Relaxed surfaces of CsLi17O36Nb18 (P-3)

Miller indices refer to the conventional cell with roughly a = 5.0 Å, c = 33.6 Å. A slab's termination, or an adsorbate's site, needn't be the most stable one. Unless it was free, the lattice is the bulk crystal's, which may come from another functional.

A (2-1-12) slab (5 Cs, 85 Li, 90 Nb and 180 O atoms), relaxed in r2SCAN with the first 204 atoms held:
360
Lattice="8.7306 0 0 0 33.9629 0 0 0 31.9943" pbc="T T F"
Li 0 8.814 12.56
Li 2.91 8.821 12.561
Li 5.82 8.813 12.56
O 0.004 20.385 12.595
O 2.907 20.385 12.595
O 5.82 20.384 12.601
Li 1.455 26.937 12.731
Li 4.365 26.937 12.731
Li 7.276 26.937 12.731
O 1.455 4.806 12.808
O 4.365 4.806 12.808
O 7.276 4.806 12.808
O 0 33.488 12.865
O 2.91 33.488 12.865
O 5.82 33.488 12.865
O 1.455 7.42 13.2
O 4.366 7.42 13.2
O 7.275 7.42 13.2
Nb 1.457 18.951 13.245
Nb 4.353 18.953 13.226
Nb 7.286 18.954 13.224
Nb 0 24.234 13.175
Nb 2.91 24.234 13.175
Nb 5.82 24.234 13.175
O 0 2.139 13.257
O 2.91 2.139 13.257
O 5.82 2.139 13.257
Li 2.91 13.507 13.264
Cs 0 15.111 13.505
Li 1.455 32.093 13.505
Li 4.365 32.093 13.505
Li 7.276 32.093 13.505
Li 5.82 16.715 13.745
Nb 0 5.988 13.835
Nb 2.91 5.988 13.835
Nb 5.82 5.988 13.835
Nb 1.444 11.269 13.785
Nb 4.377 11.269 13.783
Nb 7.274 11.272 13.765
O 1.455 22.803 13.81
O 4.365 22.803 13.809
O 7.276 22.803 13.809
O 0 28.083 13.753
O 2.91 28.083 13.753
O 5.82 28.083 13.753
O 0 30.697 14.145
O 2.91 30.697 14.145
O 5.82 30.697 14.145
O 1.455 25.416 14.202
O 4.365 25.416 14.202
O 7.276 25.416 14.202
Li 1.455 3.286 14.279
Li 4.365 3.286 14.279
Li 7.276 3.286 14.279
O 2.911 9.838 14.408
O 5.824 9.837 14.415
O 8.727 9.837 14.414
Li 0 21.408 14.45
Li 2.91 21.409 14.45
Li 5.82 21.402 14.449
Nb 0 0.583 14.722
Nb 2.91 0.583 14.722
Nb 5.82 0.583 14.722
O 1.461 17.402 14.729
O 4.389 17.41 14.679
O 7.246 17.408 14.689
O 2.904 12.446 14.773
O 5.85 12.44 14.813
O 8.707 12.438 14.823
Nb 1.455 29.265 14.779
Nb 4.365 29.265 14.779
Nb 7.276 29.265 14.779
Li 1.455 8.439 15.052
Li 4.365 8.44 15.052
Li 7.276 8.447 15.053
O 1.455 20.01 15.094
O 4.369 20.011 15.088
O 7.272 20.011 15.087
Li 0 26.562 15.223
Li 2.91 26.562 15.223
Li 5.82 26.563 15.223
O 0 4.432 15.3
O 2.91 4.432 15.3
O 5.82 4.432 15.3
O 1.455 33.114 15.357
O 4.365 33.114 15.357
O 7.276 33.114 15.357
O 1.455 1.765 15.749
O 4.365 1.765 15.749
O 7.276 1.765 15.749
O 0 7.046 15.692
O 2.91 7.046 15.692
O 5.82 7.046 15.692
Nb 2.921 18.58 15.716
Nb 5.822 18.576 15.737
Nb 8.719 18.579 15.719
Nb 1.455 23.86 15.667
Nb 4.365 23.86 15.667
Nb 7.275 23.86 15.667
Li 7.276 13.133 15.756
Cs 4.365 14.737 15.997
Li 0 31.719 15.997
Li 2.91 31.719 15.997
Li 5.82 31.719 15.997
Li 1.455 16.341 16.238
O 1.455 27.709 16.245
O 4.365 27.709 16.245
O 7.276 27.709 16.245
Nb 1.455 5.614 16.327
Nb 4.365 5.614 16.327
Nb 7.276 5.614 16.327
Nb 0.012 10.895 16.275
Nb 2.909 10.898 16.257
Nb 5.81 10.895 16.278
O 0 22.429 16.302
O 2.91 22.429 16.302
O 5.82 22.428 16.302
O 1.455 30.323 16.637
O 4.365 30.323 16.637
O 7.276 30.323 16.637
O 0 25.042 16.694
O 2.91 25.042 16.694
O 5.82 25.042 16.694
Li 0 2.912 16.771
Li 2.91 2.912 16.771
Li 5.82 2.912 16.771
O 1.459 9.463 16.907
O 4.361 9.463 16.907
O 7.276 9.464 16.9
Li 1.455 21.028 16.941
Li 4.365 21.034 16.942
Li 7.276 21.035 16.942
Nb 1.455 0.209 17.215
Nb 4.365 0.209 17.215
Nb 7.276 0.209 17.215
O 0.023 17.036 17.171
O 2.881 17.034 17.181
O 5.826 17.028 17.221
O 1.484 12.066 17.305
O 4.342 12.064 17.316
O 7.27 12.072 17.266
Nb 0 28.891 17.272
Nb 2.91 28.891 17.272
Nb 5.82 28.891 17.272
Li 0 8.066 17.544
Li 2.91 8.073 17.545
Li 5.82 8.065 17.544
O 0.004 19.637 17.58
O 2.907 19.637 17.579
O 5.82 19.636 17.586
Li 1.455 26.188 17.716
Li 4.365 26.188 17.716
Li 7.276 26.188 17.716
O 1.455 4.058 17.792
O 4.365 4.058 17.792
O 7.276 4.058 17.792
O 0 32.74 17.849
O 2.91 32.74 17.849
O 5.82 32.74 17.849
O 0 1.391 18.242
O 2.91 1.391 18.242
O 5.82 1.391 18.242
O 1.455 6.672 18.185
O 4.366 6.672 18.185
O 7.275 6.672 18.184
Li 2.91 12.759 18.249
Nb 1.457 18.202 18.229
Nb 4.353 18.205 18.211
Nb 7.286 18.205 18.209
Nb 0 23.486 18.16
Nb 2.91 23.486 18.16
Nb 5.82 23.486 18.16
Cs 0 14.363 18.49
Li 1.455 31.344 18.49
Li 4.365 31.344 18.49
Li 7.276 31.344 18.49
Nb 7.274 10.524 18.75
Li 5.82 15.967 18.73
O 0 27.335 18.737
O 2.91 27.335 18.737
O 5.82 27.335 18.737
Nb 0 5.24 18.819
Nb 2.91 5.24 18.819
Nb 5.82 5.24 18.819
Nb 1.444 10.521 18.77
Nb 4.377 10.521 18.768
O 1.455 22.054 18.795
O 4.365 22.054 18.794
O 7.276 22.054 18.794
O 0 29.949 19.13
O 2.91 29.949 19.13
O 5.82 29.949 19.13
O 1.455 24.668 19.187
O 4.365 24.668 19.187
O 7.276 24.668 19.187
Li 1.455 2.538 19.263
Li 4.365 2.538 19.263
Li 7.276 2.538 19.263
O 2.911 9.09 19.393
O 5.824 9.089 19.4
O 8.727 9.089 19.399
Li 0 20.66 19.435
Li 2.91 20.661 19.435
Li 5.82 20.654 19.434
Nb 0 24.996 8.302
Nb 2.91 24.997 8.302
Nb 5.82 24.996 8.302
O 1.455 23.579 8.835
O 4.365 23.578 8.835
O 7.276 23.578 8.835
O 1.455 26.194 9.243
O 4.365 26.194 9.243
O 7.276 26.194 9.243
Cs 5.781 15.942 9.464
Li 0.001 22.068 9.616
Li 2.912 22.072 9.615
Li 5.822 22.065 9.623
Nb 0 1.298 9.84
Nb 2.91 1.298 9.84
Nb 5.82 1.298 9.84
O 1.461 18.263 9.83
O 4.377 18.31 9.809
O 7.265 18.299 9.813
O 1.455 20.792 10.189
O 4.372 20.81 10.213
O 7.275 20.804 10.212
Li 0 27.357 10.401
Li 2.91 27.357 10.401
Li 5.82 27.357 10.401
O 1.455 33.842 10.389
O 4.365 33.842 10.389
O 7.276 33.842 10.389
Nb 2.926 19.368 10.674
Nb 5.823 19.359 10.699
Nb 8.72 19.359 10.673
Nb 1.455 24.62 10.695
Nb 4.365 24.62 10.695
Nb 7.276 24.62 10.695
O 1.455 2.5 10.764
O 4.365 2.5 10.764
O 7.276 2.5 10.764
Li 1.516 17.039 11.147
Li 0 32.378 11.156
Li 2.91 32.378 11.156
Li 5.82 32.378 11.156
Nb 2.911 11.586 11.324
Nb 5.812 11.588 11.318
O 0.001 23.212 11.324
O 2.91 23.213 11.324
O 5.821 23.213 11.325
Nb 0.003 11.627 11.355
O 1.455 28.454 11.351
O 4.365 28.454 11.351
O 7.275 28.454 11.351
O 0 25.785 11.722
O 2.91 25.785 11.723
O 5.82 25.785 11.723
O 1.455 31.048 11.74
O 4.365 31.048 11.739
O 7.275 31.048 11.739
Li 0 3.74 11.923
Li 2.91 3.74 11.923
Li 5.82 3.74 11.923
O 1.447 10.196 11.911
O 4.367 10.173 11.911
O 7.282 10.197 11.898
Li 1.454 21.709 11.959
Li 4.367 21.719 11.97
Li 7.277 21.718 11.969
Nb 1.455 0.957 12.236
Nb 4.365 0.957 12.236
Nb 7.276 0.957 12.236
O 1.5 12.828 12.246
O 7.222 12.836 12.236
O 0.042 17.834 12.171
O 5.823 17.827 12.22
O 2.88 17.855 12.176
O 4.363 12.85 12.271
Nb 0 29.642 12.271
Nb 2.91 29.642 12.271
Nb 5.82 29.642 12.271
Li 5.803 13.602 13.17
Li 2.928 15.872 18.824
O 4.368 16.625 19.723
O 7.23 16.647 19.748
Nb 0 33.795 19.723
Nb 2.91 33.795 19.723
Nb 5.82 33.795 19.723
O 2.907 11.647 19.775
O 5.851 11.619 19.818
O 8.689 11.64 19.823
O 1.508 16.638 19.759
Nb 1.455 28.518 19.758
Nb 4.365 28.518 19.758
Nb 7.276 28.518 19.758
Li 1.454 7.757 20.026
Li 4.363 7.755 20.025
Li 7.276 7.766 20.035
O 1.449 19.277 20.097
O 4.364 19.301 20.083
O 7.284 19.279 20.083
Li 0 25.734 20.071
Li 2.91 25.734 20.071
Li 5.82 25.734 20.071
O 0 3.689 20.272
O 2.91 3.689 20.272
O 5.82 3.689 20.272
O 1.455 32.389 20.255
O 4.365 32.389 20.255
O 7.276 32.389 20.255
O 1.455 1.021 20.643
O 4.365 1.021 20.643
O 7.276 1.021 20.643
Nb 8.727 17.848 20.639
O -0.001 6.262 20.67
O 2.91 6.261 20.669
O 5.821 6.262 20.67
Nb 2.918 17.886 20.676
Nb 5.819 17.888 20.67
Li 7.214 12.435 20.847
Li 0 31.059 20.839
Li 2.91 31.059 20.839
Li 5.82 31.059 20.839
O 1.455 26.974 21.231
O 4.365 26.974 21.231
O 7.276 26.974 21.231
Nb 1.455 4.854 21.299
Nb 4.365 4.854 21.299
Nb 7.275 4.854 21.299
Nb 0.011 10.115 21.321
Nb 2.907 10.115 21.295
Nb 5.805 10.106 21.32
Li 0 2.117 21.593
Li 2.91 2.117 21.593
Li 5.821 2.117 21.593
O 1.455 29.595 21.605
O 4.365 29.595 21.605
O 7.276 29.595 21.605
O 1.456 8.67 21.782
O 4.359 8.664 21.781
O 7.276 8.682 21.805
O 1.466 11.175 22.181
O 4.354 11.165 22.185
O 7.27 11.211 22.165
Nb 0 28.176 22.155
Nb 2.91 28.176 22.155
Nb 5.82 28.176 22.155
Li 2.909 7.409 22.371
Li 5.818 7.402 22.379
Li 8.729 7.406 22.378
Cs 2.949 13.533 22.53
O 1.455 3.281 22.751
O 4.365 3.28 22.751
O 7.276 3.28 22.751
O 1.455 5.896 23.159
O 4.366 5.896 23.16
O 7.275 5.896 23.16
Nb 0 4.478 23.692
Nb 2.91 4.478 23.692
Nb 5.82 4.477 23.693
